Crystal record: Ni5O8 (F-43m)

The starting structure is a guess, made by putting other elements into another crystal's structure, and relaxing or resizing it with learned potentials.

How was it computed?
Structure relaxed by r2SCAN in our DFT code. Relaxed separately: PBEsol (our DFT code).

Computing times, on virtual CPUs of a shared AMD EPYC server
Method | k-points | One run
r2SCAN (our DFT code) | 7×7×7 | 1.7 min on 1 CPU
r2SCAN (VASP) | 7×7×7 | not given
PBEsol (our DFT code) | 7×7×7 | 52 s on 1 CPU
r2SCAN+rVV10 (our DFT code) | 7×7×7 | 77 s on 1 CPU
MVS (VASP) | 7×7×7 | not given
One run is the wall time to compute the 13-atom cell from scratch, at fixed geometry with those k-points, plus any analysis of its bands, orbitals and charges, which differs between methods.

A machine-learned potential finds that this structure, once disturbed, distorts and gains at least 9 meV per atom. r2SCAN tends to overstate a metal's moments. r2SCAN often misses the gap of magnetic compounds like this one. The density of states is a broadened average over interpolated bands, and can be 20% or more from the value at the Fermi level itself. Bulk Ni5O8 was computed with parallel spins. At its relaxed geometry under PBEsol, the lower of two antiparallel starts ends about 30 meV per magnetic atom higher, and no other order was tried. That test may not hold for r2SCAN, which finds much larger moments. A review of the runs doubts the density of states and formation energy from MVS (VASP), as the run may have ended in a false, metastable or unconverged electronic or spin state.

What does the calculation predict?
Formation energy (eV/atom): PBEsol gives −0.813
Volume per atom (Å³): PBEsol gives 9.72
Density of states within 0.4 eV of E_F (states/eV per atom): PBEsol gives 0.44

MVS in the program VASP disagrees on the density of states within 0.4 eV of E_F, giving 0.65 states/eV per atom. OptB88-vdW in the program VASP disagrees on the density of states within 0.4 eV of E_F, giving 0.65 states/eV per atom. The hybrid HSE06 in the program VASP has no result, as it failed a test of convergence. PBEsol+DMFT in the program w2dynamics has no result, as it moved more charge than its fixed density allows.

What is known of its stability?
At 0 K, the machine-learned potential PET-OMat-S finds it unstable, with imaginary vibration at the zone centre (down to 197i cm⁻¹).

Where are the atoms?
The crystal is cubic (F-43m). Its primitive cell in fractional coordinates:
a, b, c = 5.656, 5.656, 5.656 Å; α, β, γ = 60°, 60°, 60°
O 0.8637 0.4089 0.8637
O 0.8637 0.8637 0.4089
O 0.8637 0.8637 0.8637
O 0.4089 0.8637 0.8637
O 0.3894 0.8317 0.3894
O 0.3894 0.3894 0.8317
O 0.3894 0.3894 0.3894
O 0.8317 0.3894 0.3894
Ni 0 0 0
Ni 0.6229 0.1314 0.6229
Ni 0.6229 0.6229 0.1314
Ni 0.6229 0.6229 0.6229
Ni 0.1314 0.6229 0.6229